Relaxed structures from a DFT study of one added water molecule (whole or as two hydroxyls) in amorphous InGaZnO4 of low density (5.53 g/cm³)

They can include metastable forms and reference structures, such as a clean host or a free molecule. Learned potentials proposed many of the starting structures, and made any amorphous part.

A periodic cell (24 Ga, 24 In, 96 O and 24 Zn atoms), relaxed in r2SCAN:
168
Lattice="13.0894 0 0 0 13.0894 0 0 0 13.0894" pbc="T T T"
In 1.382 0.394 0.048
In 1.242 7.423 0
Ga 9.484 2.221 0.12
O 7.93 9.308 0.086
O 7.761 1.655 0.181
Zn 3.687 3.927 0.234
O 9.38 4.041 0.176
Zn 7.358 12.835 0.294
Ga 4.431 0.609 0.44
O 9.708 6.63 0.423
In 9.63 10.655 0.361
O 11.47 11.991 0.39
O 4.894 2.437 0.471
O 1.749 3.468 0.607
In 12.905 10.322 0.594
O 5.027 7.916 0.877
O 12.993 6.189 1.042
Zn 11.292 7.543 1.007
Ga 6.485 2.329 1.407
Zn 7.109 8.387 1.43
O 1.414 9.007 1.397
O 11.062 9.527 1.508
O 0.248 1.166 1.577
O 10.446 1.752 1.636
Zn 2.395 11.098 1.551
O 8.394 11.794 1.57
O 3.042 13.013 1.566
O 6.002 0.43 1.817
In 8.74 5.187 1.838
O 4.135 5.029 1.859
Ga 5.313 6.362 1.984
O 7.131 6.559 2.032
Ga 1.032 2.728 2.139
In 11.625 0.079 2.216
Zn 4.39 9.124 2.195
O 0.571 11.559 2.182
O 7.37 3.656 2.372
O 12.678 3.777 2.62
O 6.355 9.693 2.844
Ga 11.01 2.924 2.979
Zn 3.898 3.558 3.112
In 12.847 5.809 3.102
Ga 7.666 11.114 3.066
O 11.354 7.393 3.163
O 3.126 10.103 3.167
O 5.423 2.389 3.273
Zn 1.502 8.725 3.269
O 2.321 2.442 3.399
O 10.052 4.429 3.365
Zn 2.673 0.549 3.472
O 4.765 7.433 3.534
In 11.085 9.623 3.592
Ga 5.75 0.516 3.658
O 1.483 6.859 3.788
O 9.008 10.114 3.813
O 11.529 11.72 3.8
O 11.544 1.469 4.025
Ga 0.259 11.489 3.971
Ga 6.894 3.127 4.185
O 7.151 12.447 4.223
Zn 3.277 6.443 4.36
Ga 6.021 8.567 4.352
O 4.249 12.891 4.417
O 0.293 9.698 4.534
O 8.512 2.344 4.742
O 3.758 4.595 4.779
O 1.62 12.387 4.765
Ga 10.89 6.901 4.934
O 7.56 7.879 4.953
In 3.507 11.017 5.066
O 12.329 5.772 5.197
O 6.751 4.623 5.263
Ga 8.784 9.19 5.38
O 6.163 1.595 5.498
O 10.571 8.672 5.468
O 5.175 9.701 5.545
In 9.355 4.025 5.59
O 9.449 6.051 5.561
In 7.96 0.528 5.809
Zn 0.969 6.487 5.842
Ga 11.325 1.347 5.855
Zn 2.606 3.424 5.976
Ga 5.11 4.991 6.023
O 11.03 3.131 6.343
O 2.891 6.874 6.272
O 2.747 1.624 6.39
Ga 0.741 9.663 6.409
O 9.891 0.348 6.512
In 7.616 6.397 6.535
O 2.583 9.702 6.496
In 4.612 0.779 6.587
O 5.556 6.684 6.629
In 1.423 0.03 6.817
O 1.278 4.617 6.813
Zn 4.229 8.203 6.751
O 8.113 10.019 6.814
O 12.808 1.211 6.944
O 0.193 7.993 6.867
Zn 6.324 10.612 6.959
O 3.46 12.132 6.981
O 0.041 11.219 7.129
O 6.455 12.569 7.184
O 4.191 4.12 7.346
In 12.503 4.023 7.409
O 8.508 4.517 7.597
Zn 2.846 5.556 7.737
O 8.566 7.339 8.111
Ga 12.202 7.584 8.224
O 5.094 9.446 8.231
O 11.668 5.803 8.307
Zn 9.031 9.207 8.33
In 3.355 10.678 8.439
Zn 9.593 0.284 8.459
O 11.072 9.004 8.648
In 11.604 11.183 8.564
O 4.931 1.34 8.783
O 8.021 1.392 8.771
O 9.5 11.332 8.781
Ga 6.522 0.333 8.87
In 9.624 5.8 8.93
O 1.505 0.223 8.995
Zn 4.805 3.396 9.026
Zn 12.899 1.21 9.081
Zn 7.976 3.331 9.114
O 12.351 3.064 9.326
O 11.297 0.123 9.36
O 2.724 6.305 9.428
O 1.78 9.882 9.449
O 6.356 4.152 9.81
Ga 5.913 8.837 9.803
O 13.076 7.535 9.889
O 3.072 3.313 9.985
Zn 1.976 8.02 10.012
O 7.72 9.166 9.993
O 6.564 12.02 10.043
In 3.104 1.171 10.061
O 3.571 12.034 10.137
O 9.543 4.121 10.275
In 8.428 11.082 10.541
Zn 12.75 5.785 10.595
O 5.513 7.23 10.564
O 12.314 10.895 10.562
In 1.275 11.59 10.639
Ga 11.129 3.202 10.692
Ga 2.872 5.031 10.755
O 10.195 6.847 10.771
In 11.611 8.84 10.802
Ga 6.08 5.516 11.005
Ga 5.071 11.589 11.137
O 5.095 9.776 11.175
O 0.24 0.345 11.374
O 9.887 9.667 11.536
In 11.271 12.862 11.514
O 1.315 5.507 11.686
O 7.75 5.981 11.703
In 8.525 7.959 11.716
O 10.6 1.806 11.758
O 11.755 4.617 11.77
O 2.627 8.101 11.821
O 4.392 5.105 11.862
Ga 9.679 5.362 11.997
O 9.137 12.302 12.01
O 3.119 0.917 12.117
Zn 4.484 8.079 12.093
O 12.525 8.479 12.617
O 5.521 12.458 12.645
O 1.509 11.325 12.75
Zn 0.246 4.511 13.05

A periodic cell (24 Ga, 2 H, 24 In, 97 O and 24 Zn atoms), relaxed in r2SCAN:
171
Lattice="13.0894 0 0 0 13.0894 0 0 0 13.0894" pbc="T T T"
Ga 9.585 2.296 0.043
O 7.819 1.787 0.071
O 9.339 4.101 0.133
In 1.221 7.188 0.057
O 7.922 9.353 0.099
In 1.403 0.61 0.158
O 9.738 6.702 0.29
In 9.617 10.66 0.411
Zn 7.4 12.957 0.361
Ga 4.547 0.552 0.456
O 4.961 2.438 0.455
In 12.85 10.411 0.502
O 11.461 12.023 0.451
O 1.169 2.816 0.558
Ga 6.666 3.131 0.607
O 5.201 7.719 0.79
H 3.971 4.747 0.967
O 12.844 5.997 1.097
Zn 11.317 7.525 1.069
Ga 5.808 6.002 1.334
O 2.156 8.272 1.473
Zn 6.989 8.556 1.497
O 11.059 9.492 1.518
O 10.533 1.86 1.567
Zn 2.564 11.128 1.602
O 3.058 13.048 1.573
O 5.879 0.041 1.714
O 8.56 11.953 1.657
In 8.858 5.357 1.797
O 4.301 4.982 1.854
O 0.342 0.654 2.087
O 7.304 6.707 2.13
Zn 3.946 8.448 2.136
O 7.294 3.863 2.234
In 11.378 0.079 2.3
Ga 0.884 2.442 2.347
O 0.77 10.598 2.282
O 6.498 9.82 2.912
O 12.734 3.586 3.018
Ga 10.94 2.951 3.056
Zn 4.031 3.408 3.084
O 10.253 4.614 3.127
O 3.256 10.065 3.142
Ga 7.773 11.187 3.111
In 12.728 5.681 3.186
O 11.28 7.325 3.203
Zn 1.429 8.739 3.213
Ga 5.724 0.384 3.438
O 2.405 2.389 3.366
Zn 2.711 0.494 3.535
O 4.718 7.461 3.634
In 11.125 9.521 3.647
O 5.491 2.216 3.673
O 11.629 11.642 3.704
Ga 6.993 3.236 3.91
O 1.355 6.798 3.855
O 9.127 10.258 3.938
Ga 0.325 11.371 3.881
O 11.204 1.405 4.052
O 7.194 12.598 4.189
Zn 3.237 6.415 4.306
Ga 5.962 8.643 4.274
O 4.343 12.893 4.515
O 0.225 9.614 4.632
O 8.431 2.357 4.694
O 3.752 4.535 4.709
O 1.667 12.272 4.694
Ga 10.706 6.743 4.948
O 7.498 7.975 4.992
In 3.548 10.932 5.039
O 6.685 4.411 5.34
O 12.201 5.713 5.335
O 9.235 5.815 5.421
Ga 8.761 9.236 5.417
O 10.482 8.521 5.494
O 5.187 9.687 5.618
In 7.91 0.533 5.839
Zn 0.953 6.484 5.833
Ga 11.235 1.314 5.886
Zn 2.546 3.352 5.863
In 9.053 3.857 6
Ga 5.029 4.966 6.018
H 6.356 2.812 6.192
O 2.693 1.546 6.32
O 2.912 6.764 6.265
O 10.912 3.091 6.378
O 6.337 1.877 6.462
In 7.576 6.481 6.512
Ga 0.742 9.585 6.452
O 2.59 9.63 6.53
O 9.8 0.374 6.596
In 4.569 0.737 6.598
O 1.24 4.551 6.738
O 5.545 6.598 6.693
Zn 4.224 8.127 6.718
O 12.774 1.062 6.824
In 1.407 12.989 6.781
O 8.153 10.096 6.865
O 0.228 7.923 6.971
Zn 6.323 10.543 7.028
O 3.429 12.069 6.991
O 6.432 12.523 7.106
O 0.073 11.155 7.176
In 12.368 4.222 7.256
O 4.161 4.037 7.361
Zn 2.773 5.426 7.733
O 8.269 4.542 7.802
O 8.664 7.397 8.003
Ga 12.103 7.555 8.232
O 11.462 5.832 8.28
O 5.099 9.337 8.304
Zn 9.076 9.256 8.355
In 3.36 10.595 8.435
Zn 9.599 0.225 8.551
In 11.679 11.166 8.649
O 11.103 9.044 8.703
Ga 6.53 0.268 8.818
O 4.917 1.2 8.786
Zn 12.888 1.249 8.865
O 9.565 11.311 8.885
O 1.427 0.139 8.98
O 8.041 1.297 8.956
Zn 4.793 3.339 9.058
In 9.409 5.865 9.12
O 12.35 3.075 9.159
Zn 7.927 3.229 9.329
O 2.636 6.349 9.332
O 11.366 0.113 9.379
O 1.767 9.918 9.518
O 13.08 7.522 9.869
Zn 1.898 8.071 9.869
Ga 5.951 8.716 9.869
O 6.562 11.839 9.874
In 3.103 0.983 9.972
O 6.297 3.942 10.096
O 7.757 9.104 10.05
O 3.217 3.03 10.171
O 9.58 4.02 10.234
O 3.549 11.947 10.178
Ga 11.174 3.13 10.549
In 8.417 11.043 10.595
Zn 12.573 5.848 10.663
O 5.572 7.114 10.713
O 12.348 10.887 10.698
O 10.555 6.821 10.791
In 1.311 11.602 10.757
In 11.688 8.808 10.865
Ga 2.849 5.749 11.028
O 8.107 6.058 11.095
Ga 5.135 11.542 11.078
Ga 6.21 5.407 11.226
O 5.084 9.723 11.197
O 0.3 0.295 11.522
In 11.312 12.851 11.531
O 9.961 9.635 11.607
O 10.664 1.786 11.71
O 11.705 4.493 11.747
O 2.7 7.605 11.68
O 1.151 5.462 11.797
In 8.633 7.965 11.806
O 4.214 4.993 11.918
Ga 9.833 5.337 11.936
Zn 3.842 3.048 12.029
O 9.155 12.287 12.033
Zn 4.493 8.105 12.14
O 3.199 1.017 12.15
O 5.657 12.628 12.398
O 12.698 8.494 12.711
O 1.579 11.297 12.873
Zn 0.116 4.289 13.062
O 6.54 4.919 13.052

A periodic cell (24 Ga, 2 H, 24 In, 97 O and 24 Zn atoms), relaxed in HSE06:
171
Lattice="13.0894 0 0 0 13.0894 0 0 0 13.0894" pbc="T T T"
Ga 9.579 2.281 0.042
In 1.395 0.618 0.144
O 7.816 1.774 0.077
O 9.335 4.085 0.119
In 1.216 7.227 0.067
O 7.945 9.313 0.108
O 9.745 6.677 0.285
O 4.958 2.42 0.419
In 9.604 10.656 0.392
Zn 7.346 12.962 0.394
Ga 4.518 0.545 0.45
O 1.179 2.822 0.532
In 12.832 10.422 0.514
O 11.453 12.024 0.458
Ga 6.653 3.116 0.597
O 5.202 7.704 0.801
H 3.973 4.723 0.992
O 12.872 6.021 1.108
Zn 11.305 7.525 1.075
Ga 5.813 5.983 1.314
O 2.158 8.282 1.484
Zn 6.993 8.536 1.505
O 11.038 9.501 1.516
O 10.523 1.848 1.569
Zn 2.543 11.117 1.595
O 8.507 11.916 1.622
O 3.03 13.036 1.558
O 5.832 0.047 1.728
In 8.85 5.329 1.776
O 4.321 4.964 1.864
O 0.338 0.682 2.055
O 7.308 6.676 2.11
Zn 3.945 8.436 2.149
O 7.281 3.846 2.218
In 11.406 0.094 2.293
Ga 0.887 2.464 2.318
O 0.752 10.605 2.286
O 12.726 3.624 2.945
O 6.5 9.806 2.92
Ga 10.947 2.96 3.034
Zn 4.019 3.41 3.131
O 10.186 4.58 3.143
Ga 7.758 11.186 3.106
In 12.772 5.709 3.185
O 11.3 7.327 3.185
Zn 1.44 8.756 3.228
O 3.239 10.069 3.159
O 2.397 2.38 3.334
Ga 5.709 0.391 3.45
Zn 2.694 0.488 3.523
In 11.107 9.537 3.629
O 5.499 2.22 3.673
O 4.708 7.475 3.658
O 11.628 11.65 3.685
Ga 6.999 3.241 3.904
O 1.373 6.811 3.873
O 9.117 10.275 3.938
Ga 0.316 11.365 3.892
O 11.235 1.428 4.043
O 7.192 12.61 4.178
Zn 3.245 6.415 4.34
Ga 5.959 8.646 4.286
O 4.33 12.892 4.52
O 0.212 9.623 4.639
O 8.426 2.369 4.708
O 3.746 4.535 4.747
O 1.649 12.279 4.701
Ga 10.715 6.745 4.918
O 7.494 7.975 4.995
In 3.538 10.933 5.044
O 6.682 4.402 5.34
O 12.21 5.723 5.303
O 9.248 5.831 5.428
O 10.476 8.523 5.449
Ga 8.759 9.234 5.401
O 5.181 9.696 5.621
In 7.907 0.545 5.825
Zn 0.948 6.494 5.848
Ga 11.245 1.329 5.874
Zn 2.566 3.372 5.973
In 9.089 3.872 5.972
Ga 5.043 4.962 6.032
H 6.354 2.79 6.169
O 2.702 1.544 6.342
O 2.917 6.785 6.288
O 6.321 1.859 6.436
O 10.939 3.106 6.371
In 7.591 6.481 6.51
Ga 0.735 9.596 6.455
O 2.579 9.65 6.532
O 9.794 0.403 6.57
In 4.566 0.72 6.603
O 5.566 6.591 6.692
Zn 4.244 8.133 6.731
O 12.772 1.048 6.821
O 1.227 4.577 6.786
In 1.407 12.996 6.785
O 8.152 10.063 6.862
O 0.219 7.938 6.975
Zn 6.333 10.543 7.025
O 3.422 12.069 6.99
O 6.445 12.521 7.102
O 0.065 11.155 7.19
In 12.371 4.214 7.294
O 4.154 4.063 7.381
O 8.316 4.531 7.782
Zn 2.78 5.471 7.76
O 8.66 7.37 8.015
Ga 12.113 7.559 8.245
O 11.475 5.838 8.276
Zn 9.08 9.231 8.349
O 5.092 9.348 8.317
In 3.356 10.603 8.431
Zn 9.608 0.222 8.523
O 11.103 9.038 8.707
In 11.676 11.158 8.653
Ga 6.54 0.266 8.81
O 4.923 1.183 8.776
Zn 12.88 1.23 8.864
O 8.046 1.295 8.941
O 9.571 11.306 8.86
O 1.436 0.136 8.982
Zn 4.789 3.326 9.067
In 9.429 5.853 9.114
O 12.34 3.06 9.167
Zn 7.94 3.232 9.308
O 11.363 0.098 9.381
O 2.647 6.38 9.362
O 1.785 9.937 9.531
O 13.078 7.54 9.881
Zn 1.893 8.092 9.904
Ga 5.957 8.721 9.874
O 6.583 11.86 9.893
In 3.113 0.958 9.967
O 7.759 9.108 10.048
O 6.308 3.961 10.064
O 3.219 2.989 10.162
O 9.593 4.024 10.234
O 3.565 11.94 10.171
Ga 11.177 3.127 10.566
In 8.437 11.037 10.565
Zn 12.563 5.867 10.688
O 5.586 7.119 10.719
O 12.346 10.878 10.683
O 10.57 6.804 10.786
In 1.301 11.593 10.766
In 11.687 8.814 10.869
Ga 2.85 5.787 11.056
O 8.119 6.062 11.095
Ga 5.146 11.542 11.073
Ga 6.219 5.407 11.211
O 5.105 9.728 11.203
O 0.289 0.268 11.53
In 11.309 12.844 11.528
O 9.958 9.61 11.601
O 10.663 1.778 11.714
O 2.708 7.628 11.71
O 11.711 4.485 11.756
O 1.149 5.507 11.81
In 8.641 7.955 11.804
O 4.205 4.987 11.902
Ga 9.832 5.328 11.93
Zn 3.821 3.044 12.02
O 9.202 12.252 11.995
O 3.179 0.995 12.14
Zn 4.516 8.114 12.147
O 5.632 12.605 12.419
O 12.692 8.514 12.716
O 1.554 11.274 12.865
O 6.529 4.9 13.031
Zn 0.131 4.316 13.068

A periodic cell (24 Ga, 24 In, 96 O and 24 Zn atoms), relaxed in r2SCAN:
168
Lattice="13.0894 0 0 0 13.0894 0 0 0 13.0894" pbc="T T T"
Zn 0.105 4.303 0.023
Ga 9.484 2.297 0.071
In 1.293 7.179 0.123
O 7.9 9.421 0.075
In 1.372 0.643 0.157
O 7.777 1.698 0.206
O 9.384 4.109 0.162
Zn 7.435 12.861 0.347
O 9.732 6.694 0.387
In 9.636 10.657 0.424
Ga 4.48 0.538 0.494
O 4.906 2.406 0.455
In 12.852 10.396 0.479
O 11.458 12.023 0.453
O 1.073 2.777 0.572
O 5.125 7.909 0.856
O 12.895 6 1.112
Zn 11.325 7.507 1.095
Ga 6.489 2.364 1.425
Zn 6.991 8.555 1.435
O 2.106 8.415 1.485
O 11.074 9.492 1.509
O 10.498 1.854 1.565
Zn 2.483 11.191 1.615
O 3.049 13.071 1.613
O 8.594 11.95 1.677
O 6.03 0.436 1.824
In 8.72 5.255 1.821
Ga 5.385 6.368 2.027
O 7.182 6.658 2.011
O 0.315 0.632 2.108
Zn 3.913 8.751 2.102
O 3.965 5.303 2.174
In 11.343 0.076 2.298
O 0.704 10.667 2.296
Ga 0.778 2.44 2.365
O 7.301 3.756 2.36
O 12.612 3.644 2.927
O 6.504 9.849 2.851
Zn 3.838 3.569 2.986
Ga 10.854 2.938 3.054
Ga 7.784 11.2 3.123
O 5.396 2.409 3.219
In 12.814 5.714 3.201
O 11.387 7.371 3.223
Zn 1.4 8.791 3.249
O 3.191 10.163 3.189
O 10.006 4.508 3.347
O 2.29 2.447 3.386
Zn 2.676 0.573 3.545
O 4.793 7.52 3.539
In 11.146 9.584 3.624
Ga 5.752 0.548 3.672
O 11.601 11.68 3.746
O 1.399 6.845 3.841
O 9.122 10.207 3.896
Ga 0.307 11.445 3.904
O 11.225 1.413 4.052
Zn 3.252 6.256 4.056
Ga 6.8 3.21 4.195
O 7.197 12.542 4.228
Ga 6.017 8.729 4.253
O 4.265 12.916 4.456
O 8.441 2.421 4.714
O 0.254 9.678 4.665
O 1.628 12.344 4.742
O 3.752 4.482 4.803
Ga 10.871 6.896 4.998
O 7.506 7.993 4.986
In 3.525 11.007 5.072
O 6.672 4.688 5.288
O 12.293 5.758 5.333
Ga 8.8 9.232 5.414
O 6.114 1.655 5.489
O 9.375 6.071 5.52
O 10.578 8.658 5.521
In 9.28 4.051 5.638
O 5.192 9.746 5.562
In 7.926 0.611 5.832
Zn 1.05 6.513 5.833
Ga 11.255 1.335 5.888
Zn 2.595 3.394 5.984
Ga 5.01 5.06 6.064
O 2.991 6.769 6.175
O 10.993 3.136 6.314
O 2.694 1.591 6.434
In 7.571 6.47 6.513
Ga 0.77 9.634 6.474
O 9.829 0.362 6.561
In 4.59 0.778 6.583
Zn 4.237 8.184 6.649
O 2.621 9.665 6.557
O 1.282 4.612 6.82
O 5.548 6.677 6.798
In 1.406 13.045 6.83
O 12.765 1.103 6.894
O 8.171 10.082 6.861
O 0.32 7.952 7.005
Zn 6.359 10.612 6.961
O 3.435 12.123 7.004
O 6.464 12.582 7.154
In 12.437 4.182 7.278
O 0.109 11.177 7.257
O 4.151 4.124 7.414
O 8.499 4.541 7.612
Zn 2.82 5.565 7.755
O 8.565 7.39 8.093
O 5.141 9.485 8.234
O 11.601 5.852 8.282
Ga 12.224 7.578 8.282
Zn 9.08 9.238 8.364
Zn 9.621 0.215 8.497
In 3.376 10.651 8.453
O 4.974 1.302 8.733
O 11.135 9.007 8.74
In 11.69 11.144 8.71
Ga 6.557 0.311 8.845
O 8.062 1.365 8.785
Zn 12.866 1.26 8.95
In 9.585 5.853 8.944
O 9.571 11.298 8.879
O 1.45 0.197 9.04
Zn 4.834 3.38 9.032
Zn 8.016 3.307 9.093
O 12.326 3.104 9.219
O 11.348 0.104 9.412
O 2.574 6.338 9.421
O 1.823 9.939 9.581
O 6.412 4.108 9.827
Ga 5.961 8.84 9.77
In 3.146 1.042 10.005
O 0.006 7.479 9.97
Zn 1.933 8.104 9.982
O 6.604 12.009 10.041
O 7.758 9.16 10.054
O 3.61 12.014 10.161
O 3.36 3.083 10.289
O 9.545 4.156 10.26
O 5.497 7.231 10.494
Ga 11.13 3.22 10.604
Zn 12.925 5.705 10.649
In 8.45 11.063 10.611
O 12.367 10.853 10.738
O 10.238 6.895 10.778
In 1.3 11.654 10.766
Ga 6.189 5.56 10.916
In 11.649 8.75 10.915
Ga 3.031 5.787 11.1
O 5.089 9.773 11.145
Ga 5.13 11.59 11.148
O 0.249 0.334 11.525
O 7.817 6.03 11.645
O 9.961 9.661 11.625
In 11.277 12.906 11.567
O 10.583 1.848 11.711
O 11.759 4.611 11.717
O 4.565 5.097 11.829
O 2.789 7.603 11.754
In 8.578 7.987 11.815
O 1.363 5.384 11.9
Ga 9.747 5.397 11.97
O 3.182 0.91 12.146
Zn 4.086 3.161 12.056
Zn 4.602 8.164 12.129
O 9.147 12.315 12.057
O 12.722 8.451 12.725
O 5.593 12.425 12.671
O 1.556 11.336 12.876

A periodic cell (24 Ga, 24 In, 96 O and 24 Zn atoms), relaxed in HSE06:
168
Lattice="13.0894 0 0 0 13.0894 0 0 0 13.0894" pbc="T T T"
Zn 0.124 4.325 0.031
In 1.371 0.651 0.141
Ga 9.483 2.29 0.077
O 9.364 4.1 0.146
In 1.286 7.217 0.132
O 7.928 9.375 0.08
O 7.783 1.685 0.224
O 4.912 2.393 0.438
O 9.732 6.671 0.381
In 9.626 10.653 0.403
Zn 7.406 12.86 0.356
Ga 4.466 0.535 0.49
In 12.834 10.407 0.492
O 11.448 12.025 0.455
O 1.083 2.78 0.552
O 5.129 7.905 0.869
O 12.914 6.023 1.117
Zn 11.307 7.506 1.098
Ga 6.48 2.354 1.427
Zn 7 8.536 1.442
O 2.115 8.421 1.496
O 11.056 9.501 1.503
O 10.506 1.848 1.566
Zn 2.464 11.184 1.609
O 8.549 11.908 1.643
O 3.038 13.058 1.599
O 6.004 0.444 1.832
In 8.716 5.234 1.81
Ga 5.386 6.372 2.039
O 7.183 6.631 2.011
O 0.321 0.652 2.077
Zn 3.918 8.747 2.122
O 3.98 5.299 2.202
In 11.379 0.089 2.291
Ga 0.794 2.453 2.342
O 0.691 10.663 2.301
O 7.308 3.737 2.356
O 12.629 3.662 2.894
O 6.508 9.832 2.861
Ga 10.878 2.948 3.038
Zn 3.839 3.566 3.023
Ga 7.772 11.195 3.115
O 5.408 2.417 3.228
In 12.821 5.729 3.196
O 11.385 7.378 3.204
O 3.181 10.166 3.2
O 10.009 4.501 3.316
Zn 1.403 8.792 3.259
O 2.293 2.432 3.365
Zn 2.667 0.558 3.531
O 4.797 7.52 3.548
In 11.122 9.593 3.609
Ga 5.742 0.555 3.682
O 11.605 11.681 3.723
O 1.401 6.843 3.844
O 9.115 10.226 3.903
Ga 0.303 11.425 3.918
O 11.245 1.427 4.043
Zn 3.25 6.248 4.06
Ga 6.811 3.223 4.189
O 7.201 12.55 4.208
Ga 6.016 8.726 4.264
O 4.256 12.908 4.453
O 8.431 2.438 4.745
O 0.247 9.676 4.675
O 1.613 12.342 4.749
O 3.734 4.482 4.832
Ga 10.851 6.883 4.965
O 7.507 7.993 4.986
In 3.522 11.006 5.073
O 6.653 4.676 5.303
O 12.287 5.775 5.303
Ga 8.797 9.233 5.406
O 6.107 1.623 5.482
O 9.361 6.046 5.489
O 10.563 8.644 5.483
O 5.187 9.748 5.564
In 9.299 4.037 5.665
In 7.922 0.604 5.812
Zn 1.038 6.52 5.835
Ga 11.266 1.341 5.877
Zn 2.597 3.404 6.051
Ga 5 5.065 6.076
O 2.986 6.776 6.187
O 11.028 3.145 6.302
O 9.819 0.398 6.545
O 2.705 1.587 6.451
In 7.575 6.46 6.495
Ga 0.768 9.639 6.481
In 4.592 0.766 6.584
O 2.616 9.682 6.562
Zn 4.238 8.187 6.652
O 5.56 6.681 6.781
In 1.413 13.05 6.833
O 12.764 1.078 6.89
O 1.26 4.625 6.851
O 8.169 10.058 6.861
O 0.32 7.961 7.018
Zn 6.363 10.608 6.968
O 3.435 12.122 6.998
O 6.483 12.579 7.157
In 12.435 4.178 7.315
O 0.102 11.172 7.268
O 4.141 4.152 7.437
O 8.526 4.529 7.618
Zn 2.808 5.593 7.772
O 8.568 7.36 8.077
O 11.592 5.859 8.266
Ga 12.22 7.579 8.285
O 5.133 9.5 8.252
Zn 9.081 9.211 8.355
Zn 9.627 0.219 8.48
In 3.376 10.666 8.451
O 4.983 1.289 8.721
O 11.132 9.002 8.74
In 11.684 11.141 8.707
Ga 6.569 0.311 8.841
O 8.068 1.364 8.807
Zn 12.86 1.242 8.946
In 9.591 5.849 8.943
O 9.579 11.3 8.857
O 1.46 0.193 9.048
Zn 4.832 3.365 9.034
Zn 8.019 3.308 9.105
O 12.312 3.089 9.221
O 11.344 0.092 9.418
O 2.576 6.363 9.442
O 1.846 9.961 9.595
O 6.409 4.12 9.817
Ga 5.961 8.851 9.779
In 3.156 1.019 10.008
O 13.083 7.488 9.975
Zn 1.92 8.125 10
O 7.762 9.162 10.045
O 6.626 12.021 10.049
O 3.638 12.014 10.149
O 3.374 3.041 10.292
O 9.557 4.164 10.264
O 5.498 7.243 10.5
Ga 11.134 3.222 10.619
In 8.47 11.062 10.579
Zn 12.931 5.726 10.681
O 12.365 10.843 10.713
O 10.236 6.888 10.774
In 1.284 11.647 10.773
Ga 6.187 5.57 10.903
In 11.649 8.762 10.914
Ga 3.036 5.835 11.119
Ga 5.148 11.597 11.142
O 5.119 9.784 11.162
O 0.238 0.311 11.533
O 7.814 6.04 11.627
O 9.96 9.652 11.612
In 11.27 12.909 11.566
O 10.584 1.847 11.717
O 11.774 4.606 11.72
O 4.561 5.106 11.812
O 2.788 7.635 11.773
In 8.587 7.982 11.799
O 1.374 5.427 11.92
Ga 9.728 5.394 11.963
O 9.173 12.29 12.028
O 3.17 0.882 12.142
Zn 4.092 3.175 12.053
Zn 4.611 8.184 12.142
O 12.718 8.474 12.724
O 5.582 12.427 12.671
O 1.53 11.318 12.869
